Relaxed surfaces of RuLa4 (I41/amd)

Miller indices refer to the conventional cell with roughly a = 8.8 Å, c = 8.0 Å. A slab's termination, or an adsorbate's site, needn't be the most stable one. Unless it was free, the lattice is the bulk crystal's, which may come from another functional.

A (112) slab (24 La and 6 Ru atoms), relaxed in r2SCAN:
30
Lattice="7.6622 0 0 0 12.5465 0 0 0 26.1473" pbc="T T F"
La 2.341 1.236 7.972
La 6.172 1.901 7.972
La 2.952 4.91 8.849
La 6.783 10.773 8.849
Ru 5.073 0.021 9.468
Ru 1.242 3.115 9.468
La 6.894 4.916 10.006
La 3.063 10.767 10.006
La 0.21 1.174 11.159
La 4.041 1.963 11.159
La 4.826 7.566 11.427
La 0.994 8.117 11.427
La 1.839 4.485 12.554
La 5.67 11.198 12.554
Ru 7.578 6.262 13.074
Ru 3.747 9.421 13.074
La 5.655 4.485 13.594
La 1.824 11.198 13.594
La 2.669 7.566 14.72
La 6.5 8.117 14.72
La 7.285 1.174 14.988
La 3.453 1.963 14.988
La 0.601 4.916 16.141
La 4.432 10.767 16.141
Ru 2.421 0.021 16.679
Ru 6.253 3.115 16.679
La 4.542 4.91 17.298
La 0.711 10.773 17.298
La 5.153 1.236 18.175
La 1.322 1.901 18.175

A (103) slab (32 La and 8 Ru atoms), relaxed in r2SCAN:
40
Lattice="8.8717 0 0 -4.4358 14.0159 0 0 0 27.4824" pbc="T T F"
La -2.071 11.319 8.019
La 2.07 11.319 8.019
La 4.435 8.246 8.768
La 0 8.109 9.084
Ru 4.436 10.862 9.349
Ru 0 10.639 9.976
La 2.601 5.802 10.629
La 6.272 5.801 10.628
La 4.436 13.302 10.571
La -0.001 13.221 10.778
La 0.002 2.994 10.918
Ru 0 5.53 11.361
La -2.477 10.124 11.427
La 2.477 10.125 11.428
La 4.435 2.627 11.857
La 0 7.761 12.891
Ru 4.437 4.896 13.282
La 4.438 7.51 13.385
La 1.804 0.454 13.476
La 7.066 0.452 13.474
La 1.806 4.588 14.008
La 7.067 4.586 14.006
La -0.002 11.546 14.097
Ru 4.435 0.143 14.2
La 4.436 11.295 14.592
La 4.437 2.413 15.626
La -1.959 8.931 16.055
La 1.959 8.931 16.054
Ru 4.436 13.525 16.122
La -0.002 2.046 16.564
La 4.437 5.834 16.704
La 0 5.754 16.912
La -1.836 13.255 16.855
La 1.835 13.253 16.853
Ru 4.436 8.417 17.506
Ru 0 8.193 18.133
La 4.436 10.947 18.399
La 0 10.809 18.714
La -2.365 7.737 19.464
La 2.366 7.736 19.463

A (001) slab (24 La and 6 Ru atoms), relaxed in r2SCAN:
30
Lattice="8.8717 0 0 0 8.8717 0 0 0 28.1128" pbc="T T F"
La 0 2.427 7.983
La 0 6.445 7.983
Ru 0 0 9.287
La 2.645 0 9.558
La 6.226 0 9.558
La 2.657 4.436 9.958
La 6.214 4.436 9.958
Ru 0 4.436 10.195
La 0 1.885 11.617
La 0 6.987 11.617
La 4.436 1.835 12.256
La 4.436 7.037 12.256
Ru 4.436 4.436 12.873
La 1.903 4.436 13.654
La 6.969 4.436 13.654
La 1.903 0 14.459
La 6.969 0 14.459
Ru 4.436 0 15.239
La 4.436 2.601 15.856
La 4.436 6.271 15.856
La 0 2.551 16.495
La 0 6.321 16.495
Ru 0 0 17.918
La 2.657 0 18.155
La 6.214 0 18.155
La 2.645 4.436 18.555
La 6.226 4.436 18.555
Ru 0 4.436 18.826
La 0 2.009 20.13
La 0 6.863 20.13
